Relaxed structures from a DFT study of S substituting for Si at the coincidence interface of Si-terminated CoSi2(111) with Si-terminated 3C-SiC(111)

They can include metastable forms and reference structures, such as a clean host or a free molecule. Learned potentials proposed many of the starting structures, and made any amorphous part.

A periodic cell (Co32SSi63), relaxed in r2SCAN:
96
Lattice="10.6311 0 0 0 10.6311 0 0 0 10.6311" pbc="T T T"
Co 10.614 5.302 0.005
Co 2.667 7.986 0.004
Co 5.371 0.057 0.058
Co 7.911 2.598 0.058
Si 1.326 1.328 1.327
Si 3.892 1.33 1.329
S 6.644 1.325 1.323
Si 9.389 1.332 1.33
Si 1.324 3.992 1.329
Si 3.995 3.974 1.318
Si 9.29 3.974 1.333
Si 6.64 4.078 1.33
Si 1.327 6.642 1.326
Si 3.978 6.647 1.33
Si 6.642 6.643 1.326
Si 9.302 6.647 1.33
Si 6.64 9.211 1.33
Si 1.324 9.3 1.33
Si 3.994 9.31 1.333
Si 9.29 9.309 1.318
Co 7.911 0.059 2.596
Co 5.373 2.595 2.595
Co 0.009 2.667 2.666
Co 2.668 5.301 2.651
Co 7.978 5.327 2.665
Co 5.303 7.962 2.666
Co 10.615 7.986 2.651
Co 2.643 10.622 2.665
Si 1.325 1.331 3.991
Si 3.995 1.319 3.973
Si 9.289 1.336 3.972
Si 1.334 3.991 3.99
Si 4.013 3.958 3.957
Si 6.65 3.973 3.972
Si 9.304 3.995 3.994
Si 1.325 6.646 3.977
Si 3.978 6.634 3.99
Si 6.64 6.647 3.992
Si 9.306 6.649 3.989
Si 1.319 9.293 3.989
Si 3.975 9.297 3.995
Si 6.634 9.31 3.972
Si 9.268 9.333 3.958
Si 6.64 1.331 4.079
Co 10.613 0.007 5.3
Co 2.668 2.652 5.301
Co 7.979 2.666 5.325
Co 0.001 5.32 5.319
Co 5.319 5.301 5.301
Co 2.649 7.968 5.319
Co 7.964 7.987 5.301
Co 5.304 10.622 5.325
Si 1.326 1.327 6.64
Si 3.979 1.331 6.645
Si 6.643 1.327 6.641
Si 9.301 1.332 6.646
Si 1.324 3.978 6.645
Si 3.978 3.99 6.634
Si 6.64 3.992 6.645
Si 9.306 3.99 6.648
Si 1.327 6.641 6.641
Si 3.994 6.646 6.644
Si 6.642 6.642 6.642
Si 9.286 6.646 6.645
Si 1.325 9.316 6.645
Si 3.978 9.294 6.648
Si 6.64 9.3 6.645
Si 9.306 9.294 6.634
Co 2.668 0.007 7.985
Co 5.303 2.666 7.961
Co 10.615 2.652 7.986
Co 2.65 5.321 7.967
Co 7.964 5.301 7.985
Co 0.002 7.968 7.966
Co 5.317 7.987 7.985
Co 7.979 10.622 7.962
Si 6.64 1.33 9.211
Si 1.324 1.331 9.299
Si 3.995 1.335 9.31
Si 9.29 1.319 9.309
Si 1.32 3.99 9.293
Si 3.976 3.995 9.296
Si 6.635 3.974 9.309
Si 9.268 3.959 9.332
Si 1.324 6.646 9.314
Si 3.978 6.649 9.293
Si 6.641 6.647 9.298
Si 9.306 6.635 9.293
Si 1.333 9.294 9.293
Si 4.011 9.332 9.331
Si 6.65 9.309 9.309
Si 9.306 9.296 9.295
Co 2.644 2.666 10.622
Co 5.304 5.326 10.622
Co 7.979 7.963 10.621
Co 0.006 10.623 10.622

A periodic cell (C52Co36SSi123), relaxed in r2SCAN with the first 53 atoms held:
212
Lattice="11.2757 0 0 -5.6379 9.765 0 0 0 22.6216" pbc="T T T"
Co 0.56 2.131 0.224
Co 3.724 2.077 0.18
Co 7.621 2.184 0.18
Co 5.58 5.506 0.18
Co -4.067 8.218 0.224
Co 3.518 9.182 0.224
Co -1.726 5.23 0.847
Co 1.977 5.653 0.847
Co -0.24 8.648 0.847
Si 2.005 0.775 1.145
Si 9.608 1.346 1.145
Si 5.312 7.645 1.145
Si 5.624 1.184 1.162
Si 0.259 4.25 1.183
Si 3.857 4.306 1.162
Si 7.444 4.276 1.162
Si -2.081 7.419 1.183
Si 1.834 7.861 1.183
Si 0.004 0 19.827
Si 6.062 1.487 19.945
Si 0.769 2.977 19.949
Si 3.901 3.776 19.945
Si 6.963 4.503 19.945
Si -3.438 7.615 19.949
Si 2.681 8.939 19.949
Si 2.999 0.852 20.002
Si 9.044 2.169 20.002
Si -1.332 5.279 19.962
Si 1.738 5.97 19.962
Si 4.882 6.745 20.002
Si -0.395 8.283 19.962
C -0.994 3.494 20.524
C 2.13 4.197 20.493
C -3.062 5.826 20.493
C 3.115 7.154 20.524
C -2.11 8.883 20.524
C 0.944 9.508 20.493
C 9.593 0.386 20.564
C 1.181 1.268 20.564
C 4.352 2.074 20.629
C 7.309 2.729 20.629
C 5.264 4.963 20.629
C 0.004 6.51 20.604
C 6.151 8.112 20.564
Si 5.642 3.255 22.177
Si 0.004 0 22.281
Si 2.08 3.745 22.298
Si -3.429 6.095 22.298
Si 1.361 9.69 22.298
Si -1.45 3.329 22.35
Si 3.486 6.842 22.35
Si -2.024 9.36 22.35
Si 0.004 6.51 22.529
Si 0.167 2.148 2.627
Si 3.756 2.147 2.609
Si 7.561 2.178 2.608
Si 5.634 5.454 2.611
Si -3.848 8.566 2.624
Si 3.72 8.835 2.623
Si 1.897 5.369 2.997
Si -1.899 5.465 2.998
Si 0.075 8.71 2.991
Co 1.943 0.974 3.411
Co 5.681 1.133 3.433
Co 9.485 1.195 3.41
Co 3.803 4.295 3.443
Co 7.49 4.352 3.433
Co 5.528 7.614 3.41
Co -1.872 7.654 3.449
Co -0.012 4.311 3.472
Co 1.948 7.586 3.457
Si 7.605 0.069 4.25
Si 0.015 0.007 4.289
Si 3.803 0.037 4.311
Si 1.919 3.168 4.266
Si 5.663 3.262 4.258
Si 9.38 3.273 4.322
Si 0.022 6.52 4.324
Si 3.788 6.474 4.315
Si 7.45 6.547 4.251
Si 1.886 1.063 5.762
Si 5.654 1.092 5.754
Si 9.454 1.111 5.76
Si 0.035 4.348 5.8
Si 3.781 4.361 5.774
Si 7.555 4.35 5.764
Si -1.872 7.604 5.767
Si 1.904 7.619 5.774
Si 5.631 7.633 5.752
Co 7.543 0.014 6.536
Co 5.672 3.265 6.528
Co -3.733 6.525 6.541
Co 0.019 0.015 6.648
Co -1.824 3.272 6.601
Co 1.909 3.259 6.562
Co 0.023 6.544 6.591
Co 3.756 6.55 6.589
Co -1.872 9.746 6.583
Si 3.799 2.164 7.248
Si 5.649 5.458 7.242
Si 7.555 2.193 7.262
Si 0.057 2.181 7.414
Si -1.844 5.438 7.359
Si 1.901 5.435 7.365
Si -3.768 8.661 7.386
Si 0.02 8.711 7.364
Si 3.779 8.716 7.386
Si 7.546 0.005 8.768
Si 2.007 3.27 8.846
Si 5.693 3.387 8.753
Si -3.698 6.468 8.819
Si 0.023 6.553 8.846
Si -1.969 9.659 8.814
Si -1.8 3.259 8.861
Si 3.744 6.609 8.854
Si 0.028 0.019 8.957
Co 3.923 2.114 9.48
Co 7.527 2.151 9.516
Co 5.638 5.51 9.483
Co -1.775 5.395 9.778
Co 1.909 5.526 9.771
Co -0.049 8.736 9.823
Co 0.217 2.201 9.87
Co -3.82 8.528 9.86
Co 3.666 8.857 9.901
Si 3.82 4.31 10.166
Si 0.108 4.364 10.182
Si 7.487 4.367 10.176
Si -1.873 7.546 10.218
Si 1.844 7.669 10.203
Si 2.092 1.006 10.28
S 5.745 1.165 10.322
Si 9.467 1.288 10.291
Si 5.471 7.576 10.296
Si 0.76 2.938 12.322
Si -1.362 5.283 12.259
Si 1.741 5.932 12.261
Si -3.467 7.621 12.333
Si -0.391 8.271 12.296
Si 2.707 8.945 12.329
Si 3.901 3.771 12.449
Si 2.991 0.786 12.464
Si 6.052 1.474 12.529
Si 9.08 2.196 12.46
Si 6.95 4.505 12.453
Si 4.83 6.754 12.459
Si 5.629 9.751 12.61
C 0.002 6.496 12.925
C -0.935 3.508 13.001
C 2.123 4.193 12.986
C -3.058 5.819 12.993
C 3.06 7.196 13.005
C -2.135 8.806 13.017
C 0.926 9.494 12.986
C 9.543 0.463 13.112
C 1.258 1.249 13.108
C 4.327 2.011 13.057
C 7.351 2.725 13.057
C 5.225 5 13.071
C 6.095 8.027 13.112
Si 0 6.501 14.846
Si -0.893 3.513 14.899
Si 2.143 4.243 14.898
Si -3.03 5.781 14.902
Si 3.039 7.228 14.902
Si -2.149 8.772 14.911
Si 0.884 9.489 14.913
Si 9.534 0.476 14.989
Si 1.282 1.26 14.984
Si 4.327 2.006 14.958
Si 7.366 2.74 14.959
Si 5.214 5.006 14.956
Si 6.091 8.01 14.988
C 4.781 0.249 15.545
C 8.663 4.01 15.538
C 0.417 4.758 15.511
C 3.466 5.491 15.541
C -1.719 7.016 15.514
C 1.304 7.737 15.51
C 7.796 0.98 15.565
C -0.461 1.763 15.552
C 2.59 2.512 15.559
C 5.636 3.249 15.565
C 6.524 6.256 15.566
C 4.337 8.479 15.552
C -3.881 9.275 15.554
Si -0.462 1.759 17.433
Si 8.676 3.993 17.448
Si 0.419 4.761 17.419
Si 3.478 5.512 17.448
Si -1.718 7.018 17.421
Si 1.305 7.741 17.421
Si 4.346 8.48 17.433
Si -3.881 9.283 17.434
Si 4.762 0.251 17.452
Si 7.795 0.966 17.458
Si 2.581 2.528 17.454
Si 5.639 3.252 17.45
Si 6.542 6.263 17.457
C 0.825 3.011 18.046
C -3.438 7.543 18.047
C 2.618 8.969 18.046
C -5.637 9.763 17.974
C 3.023 0.794 18.08
C 6.056 1.497 18.061
C 9.076 2.217 18.08
C 3.91 3.769 18.059
C 6.952 4.492 18.06
C -1.305 5.266 18.054
C 1.729 5.997 18.055
C 4.819 6.747 18.08
C -0.419 8.26 18.055

A periodic cell (C52Co36SSi123), relaxed in r2SCAN with the first 53 atoms held:
212
Lattice="11.2757 0 0 -5.6379 9.765 0 0 0 22.6216" pbc="T T T"
Co 0.56 2.131 0.224
Co 3.724 2.077 0.18
Co 7.621 2.184 0.18
Co 5.58 5.506 0.18
Co -4.067 8.218 0.224
Co 3.518 9.182 0.224
Co -1.726 5.23 0.847
Co 1.977 5.653 0.847
Co -0.24 8.648 0.847
Si 2.005 0.775 1.145
Si 9.608 1.346 1.145
Si 5.312 7.645 1.145
Si 5.624 1.184 1.162
Si 0.259 4.25 1.183
Si 3.857 4.306 1.162
Si 7.444 4.276 1.162
Si -2.081 7.419 1.183
Si 1.834 7.861 1.183
Si 0.004 0 19.827
Si 6.062 1.487 19.945
Si 0.769 2.977 19.949
Si 3.901 3.776 19.945
Si 6.963 4.503 19.945
Si -3.438 7.615 19.949
Si 2.681 8.939 19.949
Si 2.999 0.852 20.002
Si 9.044 2.169 20.002
Si -1.332 5.279 19.962
Si 1.738 5.97 19.962
Si 4.882 6.745 20.002
Si -0.395 8.283 19.962
C -0.994 3.494 20.524
C 2.13 4.197 20.493
C -3.062 5.826 20.493
C 3.115 7.154 20.524
C -2.11 8.883 20.524
C 0.944 9.508 20.493
C 9.593 0.386 20.564
C 1.181 1.268 20.564
C 4.352 2.074 20.629
C 7.309 2.729 20.629
C 5.264 4.963 20.629
C 0.004 6.51 20.604
C 6.151 8.112 20.564
Si 5.642 3.255 22.177
Si 0.004 0 22.281
Si 2.08 3.745 22.298
Si -3.429 6.095 22.298
Si 1.361 9.69 22.298
Si -1.45 3.329 22.35
Si 3.486 6.842 22.35
Si -2.024 9.36 22.35
Si 0.004 6.51 22.529
Si 0.17 2.133 2.621
Si 3.761 2.133 2.608
Si 7.562 2.166 2.611
Si 5.639 5.44 2.613
Si -3.848 8.553 2.623
Si 3.722 8.822 2.624
Si 1.899 5.353 2.992
Si -1.902 5.456 2.997
Si 0.077 8.688 2.993
Co 1.948 0.959 3.409
Co 5.684 1.11 3.437
Co 9.487 1.179 3.407
Co 3.804 4.28 3.44
Co 7.496 4.335 3.443
Co 5.531 7.596 3.409
Co -0.014 4.295 3.458
Co -1.875 7.644 3.461
Co 1.952 7.568 3.457
Si 1.919 3.151 4.249
Si 3.808 0.021 4.317
Si 7.61 0.049 4.257
Si 5.667 3.242 4.254
Si 9.388 3.252 4.324
Si 0.022 6.499 4.31
Si 3.793 6.457 4.316
Si 7.454 6.531 4.261
Si -5.62 9.751 4.281
Si 1.895 1.033 5.751
Si 5.67 1.063 5.765
Si 9.458 1.075 5.754
Si 0.041 4.322 5.768
Si 3.795 4.337 5.763
Si 7.574 4.321 5.779
Si -1.864 7.583 5.78
Si 1.912 7.591 5.769
Si 5.641 7.597 5.756
Co 1.909 3.239 6.541
Co 5.684 3.237 6.521
Co -1.787 3.232 6.612
Co -3.723 6.5 6.559
Co 0.026 6.494 6.565
Co 3.768 6.521 6.592
Co -5.609 9.741 6.63
Co -1.867 9.733 6.607
Co 1.917 9.747 6.553
Si 3.809 2.159 7.208
Si 5.657 5.405 7.236
Si 7.567 2.168 7.255
Si 1.91 5.428 7.34
Si 0.043 8.65 7.347
Si 0.087 2.126 7.394
Si -1.839 5.401 7.364
Si -3.744 8.639 7.405
Si 3.775 8.682 7.399
Si 5.666 3.198 8.797
Si 1.954 3.346 8.788
Si -3.703 6.421 8.843
Si 0.035 6.481 8.822
Si -1.83 9.613 8.832
Si 1.86 9.743 8.832
Si -1.726 3.201 8.869
Si 3.756 6.554 8.859
Si 5.642 9.683 8.891
Co 3.742 2.059 9.433
Co 5.639 5.393 9.448
Co 7.628 2.151 9.483
Co -1.734 5.308 9.798
Co 1.897 5.494 9.763
Co -0.045 8.607 9.788
Co -3.751 8.504 9.861
Co 3.706 8.801 9.878
Co 0.365 2.015 9.989
Si 3.804 4.251 10.145
Si 5.714 1.11 10.154
Si 0.141 4.241 10.224
Si 7.498 4.315 10.156
Si -1.853 7.448 10.208
Si 1.873 7.633 10.206
Si 9.516 1.237 10.318
Si 5.532 7.469 10.271
S 2.216 0.863 10.404
Si -1.369 5.292 12.258
Si 1.737 5.955 12.275
Si -3.482 7.627 12.328
Si -0.371 8.298 12.263
Si 2.694 8.96 12.347
Si 6.054 1.487 12.446
Si 0.763 2.992 12.384
Si 3.888 3.786 12.447
Si 6.945 4.508 12.442
Si 2.981 0.796 12.548
Si 9.067 2.206 12.469
Si 4.829 6.777 12.452
Si 11.228 0.048 12.576
C -0.005 6.512 12.922
C 4.308 2.024 13.049
C -0.946 3.523 13.019
C 2.124 4.225 13.01
C -3.069 5.831 12.986
C 3.06 7.21 13.008
C -2.142 8.819 12.997
C 0.928 9.504 12.995
C 9.519 0.482 13.137
C 1.258 1.281 13.113
C 7.345 2.742 13.063
C 5.218 5.015 13.059
C 6.082 8.075 13.086
Si -0.003 6.514 14.843
Si -0.903 3.526 14.912
Si 2.142 4.262 14.916
Si 5.209 5.018 14.948
Si -3.039 5.791 14.897
Si 3.035 7.241 14.906
Si -2.153 8.781 14.908
Si 0.882 9.501 14.907
Si 9.521 0.488 14.998
Si 1.275 1.279 14.996
Si 4.322 2.018 14.957
Si 7.36 2.749 14.953
Si 6.082 8.035 14.971
C 4.776 0.259 15.54
C 8.654 4.022 15.543
C 0.411 4.771 15.517
C 3.465 5.505 15.548
C -1.725 7.027 15.508
C 1.299 7.747 15.512
C -3.885 9.289 15.55
C 7.787 0.993 15.573
C -0.468 1.774 15.558
C 2.587 2.527 15.568
C 5.629 3.261 15.559
C 6.516 6.275 15.553
C 4.333 8.491 15.554
Si 4.759 0.257 17.45
Si -0.466 1.766 17.437
Si 5.634 3.259 17.447
Si 8.671 4.001 17.449
Si 0.415 4.769 17.423
Si 6.537 6.273 17.45
Si -1.721 7.025 17.419
Si 1.302 7.747 17.42
Si 4.343 8.487 17.434
Si -3.884 9.289 17.432
Si 7.789 0.973 17.46
Si 2.578 2.536 17.459
Si 3.478 5.521 17.452
C -0.001 0.004 17.974
C 0.822 3.017 18.048
C -3.441 7.549 18.044
C 2.615 8.974 18.047
C 3.02 0.799 18.08
C 6.052 1.503 18.061
C 9.073 2.223 18.082
C 3.908 3.776 18.061
C 6.947 4.499 18.057
C -1.309 5.273 18.055
C 1.728 6.002 18.057
C 4.817 6.754 18.081
C -0.422 8.265 18.055

A periodic cell (C52Co36SSi123), relaxed in r2SCAN with the first 53 atoms held:
212
Lattice="11.2757 0 0 -5.6379 9.765 0 0 0 22.6216" pbc="T T T"
Co 0.56 2.131 0.224
Co 3.724 2.077 0.18
Co 7.621 2.184 0.18
Co 5.58 5.506 0.18
Co -4.067 8.218 0.224
Co 3.518 9.182 0.224
Co -1.726 5.23 0.847
Co 1.977 5.653 0.847
Co -0.24 8.648 0.847
Si 2.005 0.775 1.145
Si 9.608 1.346 1.145
Si 5.312 7.645 1.145
Si 5.624 1.184 1.162
Si 0.259 4.25 1.183
Si 3.857 4.306 1.162
Si 7.444 4.276 1.162
Si -2.081 7.419 1.183
Si 1.834 7.861 1.183
Si 0.004 0 19.827
Si 6.062 1.487 19.945
Si 0.769 2.977 19.949
Si 3.901 3.776 19.945
Si 6.963 4.503 19.945
Si -3.438 7.615 19.949
Si 2.681 8.939 19.949
Si 2.999 0.852 20.002
Si 9.044 2.169 20.002
Si -1.332 5.279 19.962
Si 1.738 5.97 19.962
Si 4.882 6.745 20.002
Si -0.395 8.283 19.962
C -0.994 3.494 20.524
C 2.13 4.197 20.493
C -3.062 5.826 20.493
C 3.115 7.154 20.524
C -2.11 8.883 20.524
C 0.944 9.508 20.493
C 9.593 0.386 20.564
C 1.181 1.268 20.564
C 4.352 2.074 20.629
C 7.309 2.729 20.629
C 5.264 4.963 20.629
C 0.004 6.51 20.604
C 6.151 8.112 20.564
Si 5.642 3.255 22.177
Si 0.004 0 22.281
Si 2.08 3.745 22.298
Si -3.429 6.095 22.298
Si 1.361 9.69 22.298
Si -1.45 3.329 22.35
Si 3.486 6.842 22.35
Si -2.024 9.36 22.35
Si 0.004 6.51 22.529
Si 0.086 2.186 2.635
Si 3.69 2.197 2.607
Si 7.496 2.223 2.607
Si 5.564 5.497 2.608
Si -3.916 8.6 2.62
Si 3.653 8.872 2.628
Si -2.028 5.522 2.98
Si 1.753 5.458 2.996
Si -0.05 8.805 2.994
Co 1.861 1.028 3.399
Co 5.606 1.225 3.44
Co 9.397 1.242 3.417
Co -0.141 4.358 3.431
Co 3.673 4.382 3.408
Co 7.382 4.393 3.446
Co 5.449 7.659 3.403
Co -1.971 7.705 3.468
Co 1.826 7.67 3.451
Si 1.805 3.241 4.245
Si 3.72 0.108 4.286
Si 7.496 0.134 4.258
Si 11.201 0.063 4.265
Si 5.53 3.349 4.267
Si 9.259 3.333 4.326
Si -0.098 6.578 4.304
Si 3.674 6.566 4.302
Si 7.344 6.598 4.251
Si 1.749 1.157 5.752
Si 5.517 1.211 5.754
Si 9.283 1.195 5.767
Si -0.109 4.416 5.762
Si 7.409 4.44 5.773
Si 3.643 4.463 5.756
Si -2 7.688 5.772
Si 1.761 7.704 5.764
Si 5.491 7.72 5.753
Co 3.645 0.086 6.532
Co 1.767 3.358 6.531
Co 5.517 3.389 6.546
Co 7.399 6.623 6.533
Co 7.356 0.087 6.555
Co 11.128 0.124 6.594
Co 9.3 3.368 6.607
Co -0.107 6.592 6.555
Co 3.613 6.647 6.58
Si 3.646 2.267 7.243
Si 7.399 2.283 7.25
Si 5.49 5.559 7.295
Si -3.899 8.795 7.321
Si -0.087 2.291 7.401
Si -2.001 5.542 7.35
Si 1.774 5.527 7.36
Si -0.177 8.746 7.363
Si 3.609 8.825 7.382
Si 3.569 0.134 8.761
Si 7.235 0.102 8.813
Si 1.804 3.429 8.824
Si 5.506 3.452 8.821
Si -0.105 6.576 8.787
Si 7.345 6.608 8.774
Si 11.071 0.187 8.894
Si -1.955 3.396 8.877
Si 3.57 6.733 8.85
Co 3.665 2.29 9.471
Co 7.362 2.273 9.469
Co 5.464 5.686 9.572
Co -4.018 8.779 9.623
Co -1.979 5.575 9.716
Co 0.048 2.345 9.827
Co 1.769 5.625 9.798
Co 3.403 8.941 9.813
Co -0.469 8.609 9.908
Si 5.503 1.154 10.175
Si 3.674 4.428 10.195
Si -0.096 4.502 10.234
Si 7.317 4.463 10.174
Si 1.578 7.781 10.22
Si 1.908 1.153 10.276
Si 9.285 1.398 10.267
Si 5.301 7.824 10.257
S -2.4 7.577 10.425
Si 1.768 5.916 12.249
Si 0.796 2.896 12.337
Si -0.324 8.297 12.31
Si 2.735 8.93 12.316
Si -1.263 5.206 12.378
Si 4.891 6.699 12.413
Si 3.022 0.78 12.452
Si 6.097 1.459 12.457
Si 9.133 2.151 12.481
Si 3.92 3.74 12.451
Si 7.005 4.448 12.483
Si -5.529 9.663 12.488
Si -3.309 7.489 12.56
C 0.041 6.493 12.95
C 2.143 4.172 12.989
C 3.114 7.167 12.971
C 0.982 9.483 13.017
C 9.637 0.399 13.064
C 1.302 1.211 13.112
C 4.357 1.991 13.061
C 7.408 2.69 13.081
C -0.88 3.449 13.052
C 5.27 4.958 13.068
C -2.965 5.72 13.069
C 6.207 7.934 13.09
C -2.075 8.798 13.05
Si -0.851 3.472 14.937
Si 2.17 4.22 14.899
Si 0.038 6.489 14.868
Si 3.08 7.202 14.879
Si -2.104 8.768 14.943
Si 0.93 9.477 14.914
Si 9.591 0.437 14.95
Si 1.317 1.233 14.977
Si 4.358 1.988 14.955
Si 7.405 2.706 14.967
Si 5.248 4.976 14.957
Si -2.978 5.723 14.969
Si 6.147 7.966 14.978
C 0.447 4.739 15.524
C 3.496 5.468 15.536
C -1.684 6.999 15.536
C 1.346 7.72 15.513
C 4.386 8.444 15.533
C 4.823 0.238 15.558
C 7.851 0.952 15.562
C -0.423 1.725 15.558
C 2.618 2.491 15.563
C 5.67 3.225 15.568
C 8.704 3.966 15.577
C 6.564 6.218 15.58
C -3.846 9.25 15.558
Si -0.441 1.737 17.435
Si 0.439 4.749 17.427
Si 3.497 5.498 17.444
Si -1.696 7.008 17.436
Si 1.33 7.728 17.42
Si 4.371 8.462 17.422
Si -3.862 9.269 17.436
Si 4.786 0.243 17.457
Si 7.825 0.949 17.453
Si 2.599 2.515 17.453
Si 5.658 3.238 17.451
Si 8.699 3.969 17.47
Si 6.562 6.244 17.465
C 0.841 2.997 18.048
C 2.642 8.955 18.045
C -5.619 9.745 17.977
C 3.04 0.783 18.082
C 6.08 1.486 18.062
C 9.098 2.198 18.09
C 3.926 3.758 18.061
C 6.969 4.476 18.068
C -1.287 5.254 18.064
C 1.747 5.985 18.058
C 4.836 6.733 18.081
C -3.421 7.532 18.053
C -0.398 8.251 18.06

A periodic cell (C52Co36SSi123), relaxed in r2SCAN with the first 53 atoms held:
212
Lattice="11.2757 0 0 -5.6379 9.765 0 0 0 22.6216" pbc="T T T"
Co 0.56 2.131 0.224
Co 3.724 2.077 0.18
Co 7.621 2.184 0.18
Co 5.58 5.506 0.18
Co -4.067 8.218 0.224
Co 3.518 9.182 0.224
Co -1.726 5.23 0.847
Co 1.977 5.653 0.847
Co -0.24 8.648 0.847
Si 2.005 0.775 1.145
Si 9.608 1.346 1.145
Si 5.312 7.645 1.145
Si 5.624 1.184 1.162
Si 0.259 4.25 1.183
Si 3.857 4.306 1.162
Si 7.444 4.276 1.162
Si -2.081 7.419 1.183
Si 1.834 7.861 1.183
Si 0.004 0 19.827
Si 6.062 1.487 19.945
Si 0.769 2.977 19.949
Si 3.901 3.776 19.945
Si 6.963 4.503 19.945
Si -3.438 7.615 19.949
Si 2.681 8.939 19.949
Si 2.999 0.852 20.002
Si 9.044 2.169 20.002
Si -1.332 5.279 19.962
Si 1.738 5.97 19.962
Si 4.882 6.745 20.002
Si -0.395 8.283 19.962
C -0.994 3.494 20.524
C 2.13 4.197 20.493
C -3.062 5.826 20.493
C 3.115 7.154 20.524
C -2.11 8.883 20.524
C 0.944 9.508 20.493
C 9.593 0.386 20.564
C 1.181 1.268 20.564
C 4.352 2.074 20.629
C 7.309 2.729 20.629
C 5.264 4.963 20.629
C 0.004 6.51 20.604
C 6.151 8.112 20.564
Si 5.642 3.255 22.177
Si 0.004 0 22.281
Si 2.08 3.745 22.298
Si -3.429 6.095 22.298
Si 1.361 9.69 22.298
Si -1.45 3.329 22.35
Si 3.486 6.842 22.35
Si -2.024 9.36 22.35
Si 0.004 6.51 22.529
Si 0.158 2.14 2.621
Si 3.753 2.142 2.61
Si 7.549 2.177 2.611
Si 5.62 5.447 2.611
Si -3.86 8.559 2.62
Si 3.709 8.829 2.622
Si -1.939 5.449 2.993
Si 1.89 5.359 2.993
Si 0.054 8.72 2.992
Co 1.934 0.967 3.41
Co 9.475 1.187 3.41
Co -0.034 4.306 3.45
Co -1.888 7.643 3.448
Co 1.928 7.58 3.448
Co 5.514 7.609 3.41
Co 5.673 1.139 3.459
Co 3.793 4.285 3.459
Co 7.456 4.339 3.46
Si 0.004 -0.001 4.283
Si 3.79 0.025 4.312
Si 7.594 0.056 4.254
Si 1.896 3.162 4.255
Si 5.641 3.254 4.317
Si 9.364 3.266 4.312
Si 0.002 6.509 4.301
Si 3.769 6.474 4.311
Si 7.433 6.545 4.254
Si 1.859 1.04 5.755
Si 5.636 1.073 5.781
Si 9.45 1.088 5.755
Si 0.012 4.338 5.766
Si 7.533 4.342 5.782
Si 3.752 4.352 5.781
Si -1.884 7.587 5.765
Si 1.878 7.605 5.765
Si 5.612 7.637 5.756
Co 1.865 3.252 6.549
Co -3.749 6.527 6.548
Co 1.894 9.751 6.548
Co -1.828 3.265 6.589
Co 5.64 3.256 6.618
Co 0.002 6.511 6.555
Co 3.729 6.548 6.588
Co -1.892 9.718 6.589
Co 0.004 0 6.651
Si 3.712 2.121 7.17
Si 7.589 2.149 7.17
Si 5.625 5.494 7.17
Si 0.031 2.155 7.416
Si -1.864 5.431 7.359
Si 1.872 5.432 7.358
Si -3.78 8.664 7.416
Si 0.004 8.667 7.359
Si 3.762 8.711 7.415
Si 7.468 0.017 8.834
Si 1.921 3.293 8.834
S 5.64 3.257 8.817
Si 0.002 6.511 8.809
Si 7.533 6.457 8.834
Si -1.8 3.257 8.854
Si 3.722 6.576 8.854
Si -1.913 9.699 8.854
Si 0.003 0 8.968
Co 3.852 2.183 9.383
Co 7.463 2.244 9.383
Co 5.606 5.341 9.384
Co -1.776 5.389 9.787
Co 1.863 5.53 9.787
Co -0.077 8.612 9.787
Co 0.161 2.179 9.862
Co -3.826 8.539 9.863
Co 3.675 8.813 9.862
Si 5.666 1.037 10.183
Si 0.085 4.344 10.205
Si 3.706 4.343 10.183
Si 7.55 4.387 10.183
Si -1.913 7.523 10.205
Si 1.839 7.664 10.204
Si 2.085 1.036 10.272
Si 9.34 1.286 10.271
Si 5.497 7.445 10.271
Si 0.762 2.949 12.338
Si -1.36 5.293 12.266
Si 1.74 5.939 12.266
Si -3.459 7.635 12.338
Si -0.369 8.3 12.267
Si 2.71 8.948 12.338
Si 3.003 0.803 12.459
Si 6.064 1.493 12.46
Si 9.085 2.197 12.459
Si 3.905 3.771 12.461
Si 6.957 4.502 12.461
Si 4.837 6.767 12.458
Si 0.004 0.001 12.633
C 0.004 6.511 12.921
C -0.932 3.514 13.007
C 2.125 4.201 12.992
C -3.057 5.828 12.992
C 3.066 7.198 13.006
C -2.123 8.819 13.007
C 0.944 9.503 12.991
C 9.556 0.466 13.111
C 1.269 1.261 13.112
C 4.331 2.024 13.063
C 7.364 2.737 13.063
C 5.23 5.006 13.063
C 6.1 8.04 13.111
Si 0.004 6.511 14.842
Si -0.89 3.519 14.903
Si 2.146 4.248 14.905
Si -3.027 5.787 14.904
Si 3.042 7.232 14.903
Si -2.14 8.781 14.903
Si 0.892 9.497 14.904
Si 9.54 0.481 14.99
Si 1.29 1.267 14.99
Si 4.335 2.012 14.955
Si 7.372 2.745 14.955
Si 5.219 5.009 14.955
Si 6.096 8.018 14.99
C 4.788 0.255 15.542
C 8.667 4.016 15.542
C 0.419 4.765 15.512
C 3.47 5.495 15.542
C -1.715 7.023 15.512
C 1.307 7.743 15.511
C 7.803 0.986 15.564
C -0.456 1.768 15.554
C 2.596 2.518 15.564
C 5.642 3.256 15.565
C 6.526 6.262 15.564
C 4.341 8.483 15.554
C -3.873 9.28 15.554
Si 4.766 0.255 17.449
Si -0.46 1.762 17.434
Si 5.642 3.255 17.449
Si 8.679 3.997 17.449
Si 0.421 4.766 17.42
Si 3.481 5.515 17.449
Si -1.716 7.022 17.42
Si 1.307 7.744 17.419
Si 4.348 8.483 17.434
Si -3.877 9.286 17.434
Si 7.798 0.969 17.456
Si 2.584 2.531 17.456
Si 6.544 6.266 17.456
C 0.004 0 17.974
C 0.827 3.014 18.047
C -3.436 7.546 18.047
C 2.62 8.972 18.047
C 3.026 0.797 18.081
C 6.059 1.5 18.061
C 9.079 2.219 18.081
C 3.913 3.772 18.061
C 6.954 4.495 18.061
C -1.303 5.269 18.056
C 1.732 5.999 18.056
C 4.821 6.75 18.081
C -0.417 8.263 18.056
